Relaxed structures from a DFT study of SiH(NMe2)3 adsorbed on bare RuAl(110)

They can include metastable forms and reference structures, such as a clean host or a free molecule. Learned potentials proposed many of the starting structures, and made any amorphous part.

A slab (Al32C6H19N3Ru32Si), relaxed in vdW-DF2 with the first 32 atoms held:
93
Lattice="12.2309 0 0 -6.1155 8.6486 0 0 0 27.7344" pbc="T T F"
Al 1.528 0 5.136
Al 4.586 0 5.136
Al 7.644 0 5.136
Al 10.702 0 5.136
Ru 0 2.162 5.136
Ru 3.058 2.162 5.136
Ru 6.116 2.162 5.136
Ru 9.173 2.162 5.136
Al -1.529 4.324 5.136
Al 1.529 4.324 5.136
Al 4.586 4.324 5.136
Al 7.644 4.324 5.136
Ru -3.058 6.487 5.136
Ru 0 6.487 5.136
Ru 3.058 6.487 5.136
Ru 6.116 6.487 5.136
Ru 0 0 7.298
Ru 3.058 0 7.298
Ru 6.116 0 7.298
Ru 9.173 0 7.298
Al -1.528 2.162 7.298
Al 1.529 2.162 7.298
Al 4.586 2.162 7.298
Al 7.644 2.162 7.298
Ru -3.058 4.324 7.298
Ru 0 4.324 7.298
Ru 3.058 4.324 7.298
Ru 6.116 4.324 7.298
Al -4.586 6.487 7.298
Al -1.528 6.487 7.298
Al 1.529 6.487 7.298
Al 4.586 6.487 7.298
Al 1.519 0.009 9.435
Al 4.588 0.004 9.423
Ru -0.004 2.172 9.436
Ru 3.059 2.178 9.444
Ru 6.118 2.181 9.447
Ru 9.178 2.156 9.428
Al -1.553 4.322 9.433
Al 7.664 4.324 9.444
Ru -3.056 6.493 9.427
Ru -0.006 6.473 9.43
Ru 3.053 6.468 9.425
Ru 6.124 6.464 9.436
Al 1.523 8.639 9.422
Al 4.599 8.646 9.427
Al 1.553 4.322 9.468
Al 4.574 4.32 9.527
Ru -0.04 4.331 11.549
Al 4.595 6.468 11.506
Ru 3.064 8.631 11.543
Ru -0.007 0.013 11.6
Ru 3.062 0.007 11.56
Al 7.652 2.1 11.551
Al 1.516 2.185 11.588
Al 4.596 2.17 11.567
Al 10.686 2.171 11.615
Ru 9.136 4.326 11.64
Al -4.588 6.505 11.567
Al -1.558 6.468 11.613
Al 1.522 6.471 11.582
Ru -0.018 8.618 11.561
Ru 3.051 4.339 11.803
Ru 6.113 4.317 11.846
H 7.632 3.809 12.679
H 5.912 7.802 13.91
H 6.538 1.742 14.043
Si 5.262 4.43 14.135
N 3.353 4.343 14.171
H 3.42 2.197 14.376
H 2.712 6.382 14.382
H 1.811 2.92 14.531
H 4.292 7.383 14.502
C 5.345 7.312 14.749
C 2.868 3.046 14.772
H 1.505 5.18 14.809
H -4.396 6.522 14.756
C 2.57 5.421 14.864
N 5.782 5.943 14.988
C 6.416 1.943 15.105
N 5.77 3.236 15.332
H 5.819 1.12 15.529
C 7.191 5.965 15.454
H 7.414 1.902 15.572
H 7.586 4.956 15.55
H 5.532 7.929 15.636
H 2.979 3.059 15.862
H 2.86 5.5 15.92
H 7.247 6.464 16.429
C 5.526 3.448 16.771
H 5.019 4.397 16.945
H 4.911 2.639 17.189
H 6.472 3.463 17.333
